Relaxed point defects in Ba4Sr4TaW3Zn4O24 (P-43m)

Each is one defect in a periodic cell, named by the atoms that it adds and removes. Nearby atoms may have rearranged, and its site needn't be the most stable one. Unless it was free, the lattice is the bulk crystal's, which may come from another functional.

One O vacancy (Ba8O47Sr8Ta2W6Zn8), relaxed in r2SCAN:
79
Lattice="8.0421 8.0421 0 8.0421 0 8.0421 -16.0842 -16.0842 -16.0842" pbc="T T T"
Ba -6.032 -6.066 -14.026
O -11.979 -14.154 -12.281
O -7.985 -10.131 -12.291
O -10.002 -12.028 -12.185
Zn -8.021 -8.042 -12.063
O -5.913 -8.042 -12.063
O -8.133 -11.882 -10.22
O -4.042 -7.833 -10.17
Ba -10.027 -14.051 -10.063
Ba -6.032 -10.018 -10.1
O -8.104 -8.256 -10.018
Sr -6.037 -6.067 -9.995
O -4.053 -4.175 -9.96
O -3.882 -10.185 -8.334
O -7.815 -13.99 -8.205
Ta -8.001 -8.102 -8.056
O -6.029 -8.047 -8.077
Zn -3.994 -8.029 -8.071
O -1.943 -7.923 -8.051
Ta -8.001 -16.024 -8.028
O -2.112 -4.021 -8.042
Zn -0.132 -4.021 -8.042
O -7.815 -10.136 -7.879
O -3.992 -5.918 -7.89
O -4.631 -11.801 -6.402
O -0.062 -7.828 -6.066
Ba -6.038 -6.044 -6.06
Ba -1.964 -9.961 -6.044
Sr -2.026 -6.062 -6.039
Ba -1.985 -2.033 -6.021
O -4.043 -8.155 -5.932
O -0.09 -4.203 -5.864
Sr 1.905 -1.839 -5.898
O -4.003 -6.112 -4.115
O 0.007 -2.13 -4.086
W -4.008 -8.042 -4.021
O -2.106 -8.042 -4.021
W -0.007 -4.053 -3.964
O 1.912 -4.033 -3.966
O 2.106 0 -4.021
O -1.96 -4.056 -3.899
Zn 4.007 -4.031 -3.94
O 4.039 -1.93 -3.927
O 0.057 -5.954 -3.793
Sr -1.857 -1.865 -2.052
O 3.999 0.113 -2.11
Sr 1.905 1.839 -2.144
Ba -1.964 -6.123 -1.998
O -0.046 -3.891 -2.05
Ba 2.004 -1.998 -1.983
Sr 6.016 -1.98 -2.003
O 0.008 -0.045 -1.976
O 4.05 -2.124 -0.152
O 0.026 -6.138 -0.117
Zn 0.074 -4.021 0
O 2.106 -4.021 0
W 4.013 -4.021 0
O 6.099 -0.119 0.009
O 2.013 0.005 0.035
Zn 4.048 -0.013 0.029
W 4.189 4.021 0
O 5.996 4.021 0
O 8.068 6.138 0.117
O 4.161 2.143 0.292
O 3.989 -3.867 1.918
Sr 2.005 -1.975 1.953
O 8.05 0.045 1.976
O 7.996 3.891 2.05
O 4 -0.21 2.128
Sr 6.185 1.865 2.052
Zn 4.007 -4.011 3.94
W 4.043 0 4.021
O 5.963 0 4.021
Zn 8.04 0 4.021
O 9.954 4.033 3.966
W 8.035 4.053 3.964
O 8.049 2.13 4.086
O 12.147 6.112 4.239
O 11.453 3.759 6.402
